Relaxed surfaces of Se5Ta32S8 (Imm2)

Miller indices refer to the conventional cell with roughly a = 49.8 Å, b = 3.3 Å, c = 9.7 Å. A slab's termination, or an adsorbate's site, needn't be the most stable one. Unless it was free, the lattice is the bulk crystal's, which may come from another functional.

A (001) slab (24 S, 15 Se and 96 Ta atoms), relaxed in r2SCAN+rVV10 with the first 86 atoms held:
135
Lattice="3.3526 0 0 0 49.002 0 0 0 31.8984" pbc="T T F"
Ta 1.676 1.66 11.871
Ta 1.676 4.96 11.928
Ta 1.676 44.042 11.928
Ta 1.676 47.342 11.871
Ta 1.676 8.215 11.967
Ta 1.676 40.787 11.967
Ta 1.676 11.511 12.093
Ta 1.676 37.491 12.093
Se 1.676 21.154 12.345
Se 1.676 24.501 12.323
Se 1.676 27.848 12.345
Se 1.676 14.371 12.478
Se 1.676 34.631 12.478
S 1.676 17.826 12.563
S 1.676 31.176 12.563
Ta 0 0 13.554
Ta 0 3.332 13.592
Ta 0 9.766 13.589
Ta 0 16.234 13.605
Ta 0 19.469 13.564
Ta 0 22.833 13.558
Ta 0 26.169 13.558
Ta 0 29.533 13.564
Ta 0 32.768 13.605
Ta 0 39.236 13.589
Ta 0 45.67 13.592
Ta 0 6.589 13.678
Ta 0 42.413 13.678
Ta 0 12.886 13.887
Ta 0 36.116 13.887
S 1.676 1.652 14.524
S 1.676 47.35 14.524
S 1.676 4.955 14.62
S 1.676 44.047 14.62
S 1.676 8.271 14.703
S 1.676 40.731 14.703
Ta 1.676 21.172 15.214
Ta 1.676 24.501 15.198
Ta 1.676 27.83 15.214
Ta 1.676 14.595 15.337
Ta 1.676 17.884 15.258
Ta 1.676 31.118 15.258
Ta 1.676 34.407 15.337
Ta 1.676 11.147 15.417
Ta 1.676 37.855 15.417
Ta 0 22.841 16.743
Ta 0 26.162 16.743
Ta 0 16.286 16.839
Ta 0 19.541 16.801
Ta 0 29.461 16.801
Ta 0 32.716 16.839
Ta 0 12.99 16.966
Ta 0 36.012 16.966
Se 0 0 17.195
Se 0 3.347 17.218
Se 0 45.655 17.218
S 0 6.675 17.436
Se 0 10.13 17.351
Se 0 38.872 17.351
S 0 42.327 17.436
Ta 1.676 1.668 18.431
Ta 1.676 5.032 18.436
Ta 1.676 24.501 18.427
Ta 1.676 43.97 18.436
Ta 1.676 47.334 18.431
Ta 1.676 8.267 18.478
Ta 1.676 14.735 18.462
Ta 1.676 21.169 18.465
Ta 1.676 27.833 18.465
Ta 1.676 34.267 18.462
Ta 1.676 40.735 18.478
Ta 1.676 17.912 18.551
Ta 1.676 31.09 18.551
Ta 1.676 11.615 18.76
Ta 1.676 37.387 18.76
S 0 22.849 19.397
S 0 26.153 19.397
S 0 19.546 19.492
S 0 29.456 19.492
S 0 16.23 19.576
S 0 32.772 19.576
Ta 0 0 20.07
Ta 0 3.329 20.087
Ta 0 6.617 20.13
Ta 0 42.385 20.13
Ta 0 45.673 20.087
Se 0 0 7.478
Se 0 3.384 7.491
Se 0 45.618 7.491
Se 0 10.111 7.603
Se 0 38.891 7.603
S 0 6.715 7.715
S 0 42.287 7.715
Ta 1.676 1.687 8.714
Ta 1.676 5.069 8.731
Ta 1.676 8.307 8.744
Ta 1.676 40.695 8.744
Ta 1.676 43.933 8.731
Ta 1.676 47.315 8.714
Ta 1.676 11.672 9.018
Ta 1.676 37.33 9.018
Ta 0 0 10.329
Ta 0 3.333 10.349
Ta 0 45.669 10.349
Ta 0 6.638 10.403
Ta 0 9.953 10.445
Ta 0 39.049 10.445
Ta 0 42.364 10.403
Ta 0 13.159 10.579
Ta 0 35.843 10.579
Ta 0 9.927 20.213
Ta 0 39.075 20.213
Ta 0 13.241 20.275
Ta 0 35.761 20.275
Ta 1.676 1.661 21.607
Ta 1.676 47.341 21.607
Ta 1.676 4.97 21.655
Ta 1.676 8.263 21.702
Ta 1.676 40.739 21.702
Ta 1.676 44.032 21.655
Ta 1.676 11.544 21.825
Ta 1.676 37.458 21.825
Ta 0 0 23.264
Ta 0 3.326 23.297
Ta 0 9.872 23.261
Ta 0 39.13 23.261
Ta 0 45.676 23.297
Ta 0 6.604 23.376
Ta 0 42.398 23.376
S 1.676 1.65 24.277
S 1.676 4.951 24.342
S 1.676 44.051 24.342
S 1.676 47.352 24.277
S 1.676 8.293 24.372
S 1.676 40.709 24.372

A (11 1 0) slab (32 S, 20 Se and 128 Ta atoms), relaxed in r2SCAN+rVV10:
180
Lattice="9.7452 0 0 -4.8726 30.6646 0 0 0 27.264" pbc="T T F"
Se 1.425 7.813 7.445
S 8 5.268 7.547
Ta 7.118 7.668 7.595
Ta 4.18 7.923 7.732
Ta 5.511 5.452 7.946
S 1.672 3.146 8.136
Ta 2.524 5.473 8.174
Ta 4.168 3.131 8.407
S 8.032 0.794 8.544
Ta 7.237 3.14 8.5
Se -3.405 29.228 8.751
Ta 5.531 0.827 8.854
Ta 2.462 0.946 8.983
Ta 7.739 10.017 9.139
Ta 0.9 10.084 9.207
S 3.11 26.9 9.219
Ta -0.783 29.249 9.203
Se -3.38 24.582 9.298
Ta 2.328 29.258 9.349
Ta -0.602 7.833 9.536
Ta 0.622 26.948 9.523
Ta -2.401 26.974 9.611
Ta 4.177 10.315 9.667
S 3.087 22.288 9.774
Ta -0.78 24.641 9.799
Ta 2.634 8.128 9.879
Ta 5.806 8.095 9.858
Se 6.364 19.905 9.862
Ta 2.287 24.65 9.92
Ta 7.284 5.727 10.077
Ta 0.606 22.321 10.088
Ta -2.405 22.319 10.162
Ta 4.139 5.815 10.295
S 3.104 17.661 10.321
Ta -0.784 19.985 10.35
Se 1.167 5.963 10.385
Ta 2.292 20.019 10.469
Ta 2.316 3.531 10.643
S 6.533 15.26 10.558
Ta 0.621 17.701 10.629
Ta 5.664 3.463 10.684
S 8.454 3.559 10.706
Ta -2.413 17.627 10.712
Ta -0.733 15.34 10.888
S 3.211 13.066 10.982
Ta 2.29 15.398 11.022
Ta 4.017 1.212 11.149
Ta 7.418 1.213 11.089
Ta 0.637 13.025 11.129
S 1.25 1.248 11.159
Se 6.255 10.566 11.325
Ta 7.381 13.012 11.258
Ta -0.71 10.595 11.483
Ta 2.321 10.783 11.547
Ta -2.59 29.606 11.471
Ta 0.767 29.565 11.507
S 3.519 29.586 11.509
Se -3.841 27.287 11.766
Ta -0.884 27.264 11.821
Ta 2.513 27.259 11.775
Ta 0.884 8.321 12.001
Ta 7.558 8.263 11.971
Ta -2.617 24.936 12.031
Ta 0.748 24.936 12.099
S 3.475 24.936 12.063
Ta -0.684 5.823 12.316
Ta 4.271 8.755 12.251
Ta 2.499 22.607 12.335
Se 5.877 22.609 12.306
Ta -0.906 22.614 12.377
Ta 5.776 6.151 12.543
Ta 2.67 6.236 12.59
Ta -2.628 20.269 12.584
Ta 0.743 20.288 12.647
S 3.476 20.284 12.616
Ta 7.251 3.733 12.909
Se 5.885 17.93 12.86
Ta -0.898 17.953 12.919
Ta 2.51 17.955 12.884
Ta 4.129 3.862 12.99
Se 1.275 4.036 13.097
Ta 7.146 15.589 13.137
Ta 0.764 15.636 13.203
S 3.492 15.627 13.181
Ta 2.324 1.547 13.434
Ta 5.647 1.495 13.411
S 6.154 13.274 13.445
S 8.399 1.569 13.495
Ta -0.854 13.293 13.477
Ta 2.516 13.296 13.46
S 3.527 10.951 13.769
Ta 7.197 10.973 13.83
S -3.592 29.911 13.819
Ta -0.854 29.891 13.787
Ta 2.516 29.888 13.804
Ta 0.774 11.025 13.853
Ta 0.764 27.549 14.061
Ta -2.6 27.595 14.127
S 3.492 27.558 14.083
Se 6.148 8.484 14.167
Ta -0.744 8.659 14.274
Ta -0.898 25.232 14.345
Ta 2.379 8.787 14.355
Ta 2.51 25.23 14.38
Se -3.86 25.255 14.404
Ta 0.743 22.897 14.617
S 3.476 22.901 14.648
Ta 7.543 6.284 14.674
Ta 0.904 6.369 14.721
Ta -2.628 22.916 14.68
Ta 4.189 6.697 14.948
Ta -0.906 20.571 14.887
Ta 2.499 20.578 14.929
Ta 9.144 3.765 15.013
Se 5.877 20.576 14.958
Ta -2.617 18.248 15.233
Ta 0.748 18.249 15.165
S 3.475 18.248 15.201
Ta 5.757 4.199 15.263
Ta 2.685 4.257 15.293
Ta -0.884 15.921 15.443
Ta 2.513 15.926 15.489
Se 5.904 15.898 15.498
Ta 7.193 1.738 15.717
Ta 4.163 1.925 15.781
Ta 0.767 13.62 15.757
S 3.519 13.598 15.755
Ta 7.155 13.579 15.793
Se 1.383 1.954 15.939
Ta -2.365 30.172 16.006
Ta -0.856 11.308 16.115
S 6.123 11.272 16.105
Ta 0.637 30.159 16.135
Ta 2.545 11.307 16.175
Ta 2.29 27.787 16.242
S 3.211 30.119 16.282
Ta -0.733 27.844 16.376
S 3.581 8.961 16.558
Ta 7.188 8.989 16.621
Ta 0.791 9.058 16.58
Ta 0.621 25.484 16.635
Ta -2.413 25.557 16.552
S -3.213 27.925 16.706
Ta 2.292 23.166 16.795
Se 6.039 6.557 16.879
Ta -0.784 23.199 16.914
S 3.104 25.524 16.943
Ta -0.733 6.705 16.969
Ta -2.405 20.866 17.102
Ta 2.411 6.793 17.187
Ta 0.606 20.864 17.176
Ta 2.287 18.535 17.344
Ta 0.934 4.425 17.406
Ta 7.507 4.392 17.385
Se -3.382 23.279 17.402
Ta -0.78 18.544 17.465
S 3.087 20.897 17.49
Ta 9.05 2.205 17.597
Ta 4.271 4.687 17.728
Ta -2.401 16.21 17.653
Ta 0.622 16.236 17.741
Ta 2.328 13.926 17.915
S 3.11 16.285 18.045
Se 6.365 18.603 17.966
Ta 5.773 2.436 18.057
Ta 2.867 2.503 18.125
Ta -0.783 13.936 18.061
Ta 7.334 11.574 18.281
Ta 0.659 11.693 18.41
Se 6.34 13.957 18.513
S 3.16 11.726 18.721
Ta 2.365 9.38 18.764
Ta -0.704 9.389 18.857
Ta 7.396 7.047 19.09
S 6.544 9.374 19.128
Ta 0.638 7.068 19.318
Ta -0.692 4.597 19.532
Ta 2.246 4.852 19.669
S 3.127 7.252 19.717
Se 6.298 4.707 19.819

A (112) slab (32 S, 20 Se and 128 Ta atoms), relaxed in r2SCAN+rVV10 with the first 68 atoms held:
180
Lattice="11.8292 0 0 -4.9644 24.5399 0 0 0 25.943" pbc="T T F"
Ta 2.896 5.026 10.945
S 4.717 19.562 10.981
Ta 5.373 13.354 11.083
S 7.986 17.832 11.099
S 4.638 22.862 11.112
Ta 2.93 8.255 11.15
Se -4.022 21.162 11.162
S 9.602 1.622 11.298
Se -4.041 24.504 11.338
Se 0.942 3.305 11.539
S 9.681 4.916 11.538
Ta 3.163 11.588 11.498
Ta 2.917 14.713 11.505
Ta 2.99 17.883 11.734
S 1.122 6.621 11.85
S 9.75 8.224 11.772
Ta 0.734 12.941 11.939
Ta 2.92 21.137 11.869
Se 1.052 10.073 11.996
Ta 2.888 24.465 12.035
Ta 0.63 16.236 12.053
Ta 7.884 3.25 12.244
Ta 0.598 19.486 12.214
Ta -1.492 11.073 12.338
Ta 0.551 22.783 12.368
Ta 7.955 6.499 12.476
Ta -1.557 14.518 12.487
Ta 5.516 1.559 12.555
Ta 7.882 9.674 12.605
Ta -1.623 17.804 12.627
Ta 5.563 4.852 12.773
Ta -1.658 21.088 12.787
Ta 8.127 12.78 12.949
Ta 5.595 8.1 12.978
Ta 7.895 16.132 12.978
Ta -1.672 24.412 12.965
Ta 7.86 19.363 13.136
Ta 3.306 3.196 13.162
Ta 5.699 11.386 13.235
Ta -3.973 22.722 13.322
Ta 3.342 6.477 13.372
Ta 0.991 1.512 13.51
Ta 3.407 9.758 13.602
Se 6.016 14.23 13.614
S 2.885 16.092 13.599
Ta 0.996 4.871 13.702
S 2.816 19.406 13.738
Ta 3.473 13.198 13.841
Ta 1.03 8.099 13.908
S 6.086 17.677 13.856
Se 5.906 21.007 13.92
S 2.737 22.706 13.87
S 7.702 1.466 14.056
Se 5.888 24.349 14.096
Se 10.871 3.149 14.297
S 7.78 4.76 14.296
Ta 1.262 11.433 14.256
Ta 1.017 14.558 14.263
S 7.849 8.069 14.53
Ta 1.09 17.727 14.492
S -0.779 6.465 14.607
Ta 1.019 20.982 14.627
Ta -1.166 12.786 14.697
Se -0.849 9.918 14.754
Ta -1.27 16.08 14.811
Ta 0.988 24.309 14.793
Ta 5.984 3.095 15.002
Ta -1.302 19.331 14.972
S 4.336 19.606 7.494
Ta 7.013 0.351 7.602
S 9.02 1.836 7.681
Ta 7.063 3.538 7.798
Ta 0.102 16.573 7.758
S 8.963 5.315 7.866
Ta 9.327 11.811 7.886
Se -1.923 14.602 7.932
S 6.435 16.26 7.919
Ta 0.06 19.608 7.909
Ta 7.023 6.875 7.973
Ta 0.002 23.075 8.012
Ta 4.843 1.851 8.082
S 6.07 23.007 8.095
Ta 7.146 10.194 8.178
Ta 4.88 5.208 8.285
Se -2 21.29 8.344
S -1.846 18.001 8.351
Se 2.885 0.112 8.516
Ta 4.925 8.53 8.516
Ta 7.308 13.631 8.515
Se 2.855 3.508 8.71
Ta 5.074 11.898 8.709
S -0.443 8.197 8.838
Ta 4.735 14.781 8.76
Se 2.874 10.436 8.884
S 3.101 6.846 9.059
Ta 4.855 17.852 9.092
Ta 4.747 21.319 9.148
Ta 2.543 13.161 9.248
Ta 4.587 24.481 9.234
Ta 2.446 16.391 9.276
Ta 2.432 19.654 9.284
Ta 9.487 3.481 9.566
Ta 2.439 22.88 9.573
Ta 9.782 9.862 9.681
Ta 0.357 11.304 9.718
Ta 0.278 14.647 9.719
Ta 9.771 6.68 9.763
Ta 7.377 1.722 9.871
Ta 0.277 17.961 9.976
Ta 7.402 5.053 10.082
Ta -1.861 12.958 10.142
Ta 0.234 21.238 10.085
Ta 5.173 0.03 10.224
Ta 7.492 8.285 10.229
Ta -2.067 16.229 10.161
Ta 5.181 3.359 10.405
Ta -2.104 19.52 10.377
Ta 7.577 11.554 10.5
Ta 5.235 6.668 10.627
Ta -2.102 22.873 10.551
Ta 2.863 1.679 10.754
Ta 5.284 9.96 10.835
Se 7.914 14.428 10.916
S 4.832 16.125 10.893
Ta 8.471 10.873 15.138
Ta -1.319 22.627 15.104
Ta 6.068 6.353 15.236
Ta 8.387 14.344 15.238
Ta 3.662 1.39 15.303
Ta 6.002 9.499 15.341
Ta -3.527 17.626 15.366
Ta 3.701 4.713 15.512
Ta -3.529 20.941 15.512
Ta 3.731 7.953 15.733
Ta 6.247 12.656 15.703
Ta -3.525 24.273 15.686
Ta 1.506 3.049 15.798
Ta 5.931 15.944 15.792
Ta 3.871 11.258 15.984
Ta 5.9 19.249 15.953
Ta 6.08 22.529 16.038
Ta 1.487 6.348 16.082
Ta 11.222 1.428 16.295
Ta 1.617 9.656 16.443
S 0.913 15.923 16.419
Ta -0.59 4.554 16.473
Ta 1.624 12.968 16.493
Se 4.087 14.049 16.526
S 0.89 19.256 16.52
Ta -0.633 8.196 16.645
S 0.858 22.55 16.669
S 4.357 17.552 16.819
S 5.84 1.309 16.87
Ta -0.571 11.346 16.985
Ta -0.883 14.282 17.01
Se 4.223 21.021 17.018
S 5.875 4.579 17.087
Ta -0.934 17.592 17.111
S 5.946 7.891 17.349
Ta -0.95 20.854 17.257
Ta 8.793 12.571 17.435
Ta -0.952 24.162 17.418
Ta -3.077 15.838 17.532
Ta 4.021 2.916 17.629
Ta 6.617 10.737 17.711
Ta -3.114 19.136 17.657
Se 9.223 9.876 17.828
Ta -3.043 22.521 17.817
Ta 4.075 6.189 17.866
Ta 6.649 14.147 17.913
Ta 6.58 17.35 17.942
Ta 1.771 1.345 17.976
Ta 4.104 9.425 18.047
Ta 1.76 4.453 18.139
Ta 6.637 20.775 18.057
S -0.121 6.331 18.223
Se 6.639 23.983 18.165
Ta 1.93 7.711 18.377
Ta 4.571 12.212 18.406
Se -0.463 2.883 18.563

A (10 1 1) slab (32 S, 20 Se and 128 Ta atoms), relaxed in r2SCAN+rVV10 with the first 90 atoms held:
180
Lattice="10.3057 0 0 0.3005 29.1816 0 0 0 28.1448" pbc="T T F"
S 10.176 13.43 11.629
S 2.221 25.175 11.745
Se 0.907 3.23 11.789
Ta 2.518 5.456 11.778
Ta 4.626 7.411 11.795
Ta 6.63 9.39 11.785
Ta 8.749 11.324 11.793
Ta 4.655 17.25 11.838
Se 2.941 15.207 11.925
Ta 6.766 19.213 11.862
Ta 8.811 21.163 11.85
Ta 0.706 23.082 11.882
Ta 8.838 1.857 12.039
Ta 7.147 28.987 12.008
Se 5.269 27.129 12.147
S 9.175 8.919 12.523
S 1.051 20.683 12.583
Ta 1.694 0.873 12.698
Ta 3.61 2.913 12.691
Ta 5.576 4.928 12.689
Ta 7.739 6.852 12.709
Ta 3.564 12.727 12.688
Ta 5.66 14.699 12.711
Ta 7.666 16.681 12.704
Se 1.871 10.671 12.775
Ta 9.84 18.641 12.751
Ta 5.79 24.504 12.774
Ta 7.973 26.435 12.806
Ta 10.058 28.356 12.792
S 4.259 22.49 12.955
S 8.164 4.397 13.406
S 10.176 16.205 13.424
Ta 2.478 8.18 13.524
Ta 2.895 27.463 13.502
Ta 4.605 0.417 13.595
Ta 6.565 2.478 13.621
Ta 4.585 10.179 13.569
Ta 6.576 12.17 13.562
Ta 8.713 14.128 13.593
Ta 8.848 23.889 13.629
Ta 0.622 25.765 13.584
S 0.987 6.116 13.689
Se 2.962 18.013 13.749
Ta 4.66 20.073 13.667
Ta 6.807 21.966 13.66
S 9.085 11.708 14.291
Ta 1.427 3.734 14.44
Ta 5.539 7.668 14.447
S 1.13 23.453 14.407
Se 10.122 1.508 14.451
Ta 3.535 5.689 14.457
Ta 7.658 9.602 14.455
Ta 3.564 15.528 14.5
Ta 5.675 17.491 14.524
Ta 7.721 19.441 14.512
Ta 9.921 21.36 14.544
Se 1.85 13.485 14.587
Ta 7.748 0.135 14.701
Ta 6.057 27.265 14.669
Se 4.179 25.407 14.809
S 8.085 7.197 15.185
S 10.266 18.961 15.244
Ta 2.473 11.005 15.35
Ta 2.519 1.191 15.353
Ta 4.485 3.206 15.351
Ta 6.649 5.13 15.371
Se 0.781 8.949 15.437
Ta 4.569 12.977 15.373
Ta 6.576 14.959 15.366
Ta 8.749 16.919 15.413
Ta 4.699 22.782 15.435
Ta 0.904 28.333 15.36
Ta 6.882 24.713 15.468
Ta 8.967 26.634 15.454
S 3.168 20.768 15.617
S 7.073 2.675 16.068
S 9.085 14.483 16.086
Ta 1.388 6.458 16.186
Ta 3.494 8.457 16.231
Ta 5.485 10.448 16.224
Ta 9.837 24.043 16.245
Ta 1.805 25.741 16.164
Ta 5.474 0.756 16.283
Ta 7.622 12.406 16.254
Ta 3.569 18.351 16.328
Ta 5.716 20.243 16.321
Ta 7.757 22.167 16.291
Ta 3.814 27.876 16.257
S 10.202 4.394 16.351
Se 1.871 16.291 16.411
S 6.811 25.84 7.494
Ta 9.923 0.807 7.738
Ta 8.133 28.013 7.786
Se 5.53 21.348 8.204
Ta 0.631 27.405 8.334
Ta 4.794 1.915 8.44
Ta 9.089 25.382 8.431
Ta 2.561 0.027 8.486
Ta 6.892 23.567 8.537
S 3.006 26.684 8.553
S 8.591 5.503 8.99
Se 4.474 16.768 9.027
Se 2.138 5.067 9.071
Ta 9.782 22.875 9.233
Ta 7.952 1.567 9.3
Ta 7.909 20.917 9.259
Ta 1.642 24.785 9.329
Ta 9.911 3.504 9.444
Ta 3.94 7.139 9.382
Ta 5.819 18.985 9.361
Se 6.2 28.93 9.416
S 1.892 22.337 9.595
Ta 2.758 2.63 9.898
Se 3.442 12.226 9.895
Ta 4.765 4.608 10.049
Ta 6.857 26.299 10.047
Ta 6.713 6.658 10.107
Ta 6.854 16.383 10.101
Ta 8.662 18.403 10.057
Ta 0.581 0.882 10.181
Ta 4.786 14.449 10.211
Ta 0.488 20.377 10.206
Ta 9.085 28.184 10.212
S 5.26 24.25 10.31
S 0.756 17.909 10.489
Ta 3.718 0.07 10.924
Ta 7.689 4.24 10.942
Ta 1.809 27.481 10.872
Ta 5.717 2.148 10.963
S 2.161 7.859 11.006
Ta 3.718 9.88 10.975
Ta 5.846 11.87 10.954
Ta 7.687 13.88 10.954
Ta 5.706 21.798 10.969
Ta 7.856 23.709 11.026
Ta 9.959 25.613 11
Ta 9.691 15.884 11.074
Se 3.991 19.744 11.077
S 8.08 9.985 16.918
Ta 2.571 13.766 17.04
Ta 8.664 19.611 17.012
Ta 0.31 1.963 17.14
Ta 2.446 3.957 17.067
Ta 4.515 5.941 17.071
Ta 6.635 7.9 17.113
Ta 4.551 15.799 17.127
Ta 6.437 17.758 17.129
S 10.101 21.67 17.098
Ta 7.016 27.572 17.31
Se 9.374 28.931 17.305
Ta 5.044 25.599 17.358
Se 3.23 23.724 17.634
S 7.118 5.477 17.847
Se 0.999 11.814 17.777
Ta 7.502 15.191 17.847
Ta 3.433 1.445 17.92
Ta 1.524 9.276 17.907
Ta 10.12 26.452 17.903
Ta 3.561 11.262 18.023
Ta 5.366 13.292 17.962
S 8.744 17.343 18.015
Ta 7.762 25.012 17.957
Ta 1.77 28.613 18.024
Ta 5.609 3.387 18.081
Se 10.272 7.307 18.584
S 5.941 0.839 18.745
Ta 0.487 4.785 18.719
Ta 6.474 10.699 18.682
Ta 2.544 26.12 18.71
Ta 2.542 6.754 18.849
Ta 4.349 8.772 18.806
S 7.675 12.889 18.839
Ta 4.57 28.065 18.869
S 9.469 2.835 19.304
Ta 1.461 2.081 19.614
Ta 3.292 4.235 19.634
Ta 5.445 6.194 19.565
S 6.658 8.386 19.69
Ta 4.259 1.835 20.34
S 5.603 3.968 20.637

A (501) slab (16 S, 10 Se and 64 Ta atoms), relaxed in r2SCAN+rVV10 with the first 43 atoms held:
90
Lattice="3.3526 0 0 1.6763 34.5521 0 0 0 28.8269" pbc="T T F"
S 1.676 20.654 11.827
Ta 3.353 5.038 12.004
Ta 1.676 7.357 12.088
Ta 3.353 9.605 12.082
Ta 1.676 11.849 12.139
Ta 3.353 18.809 12.091
Ta 1.676 30.216 12.067
Ta 3.353 32.58 12.09
Ta 1.676 25.583 12.189
Ta 3.353 27.954 12.159
Se 1.676 2.984 12.328
Ta 1.676 16.516 12.26
Ta 3.353 14.117 12.461
S 3.353 23.712 12.638
S 1.676 32.092 13.943
S 3.353 11.575 13.983
Ta 3.353 7.27 14.35
Ta 3.353 2.649 14.372
Ta 1.676 4.995 14.375
Ta 1.676 9.658 14.443
Ta 1.676 19.118 14.36
Ta 1.676 27.916 14.435
Se 1.676 14.759 14.55
Ta 3.353 16.806 14.502
Ta 1.676 23.318 14.5
Ta 3.353 25.654 14.508
Ta 3.353 30.244 14.467
Se 1.676 0.595 14.672
Se 3.353 21.202 15.014
S 3.353 9.164 16.262
S 1.676 29.818 16.339
Ta 3.353 4.89 16.636
Ta 3.353 0.283 16.724
Ta 1.676 2.622 16.711
Ta 1.676 7.289 16.678
Ta 3.353 14.233 16.663
Ta 1.676 16.616 16.735
Ta 3.353 18.903 16.758
Ta 1.676 25.635 16.757
Ta 3.353 27.995 16.823
Ta 3.353 23.377 16.884
S 1.676 12.369 17.046
Ta 1.676 21.143 17.061
Ta 3.353 32.597 7.485
Ta 3.353 9.931 7.571
Ta 1.676 12.097 7.625
Ta 3.353 18.652 7.572
Ta 1.676 30.436 7.573
Se 1.676 7.831 7.658
Ta 1.676 16.509 7.659
Se 3.353 28.344 7.73
Se 3.353 14.298 7.935
S 1.676 34.508 7.856
S 1.676 20.609 7.962
Ta 3.353 7.363 9.744
Ta 1.676 0.103 9.791
Ta 1.676 9.73 9.788
Ta 1.676 18.703 9.843
Ta 1.676 27.935 9.819
Ta 3.353 30.283 9.807
Ta 1.676 32.537 9.759
Ta 3.353 11.997 9.869
Ta 3.353 20.83 9.876
Ta 3.353 16.461 9.956
S 1.676 5.502 10.135
Ta 1.676 14.241 10.105
Se 3.353 25.888 10.124
S 1.676 34.487 11.644
Se 3.353 32.742 17.12
S 3.353 6.819 18.539
S 1.676 27.496 18.706
Ta 3.353 12.246 18.933
Ta 3.353 2.607 18.958
Ta 1.676 4.968 18.987
Ta 1.676 14.348 19.013
Ta 3.353 16.591 19.003
Ta 3.353 25.593 18.992
Ta 1.676 0.357 19.07
Ta 1.676 18.904 19.105
Ta 1.676 23.398 19.159
Ta 1.676 32.8 19.164
Ta 3.353 21.149 19.301
S 3.353 4.481 20.867
Se 1.676 12.25 21.034
S 3.353 18.454 20.969
S 3.353 33.034 21.076
Ta 1.676 2.573 21.186
Ta 3.353 0.403 21.349
Ta 3.353 14.347 21.292
Ta 1.676 16.52 21.27
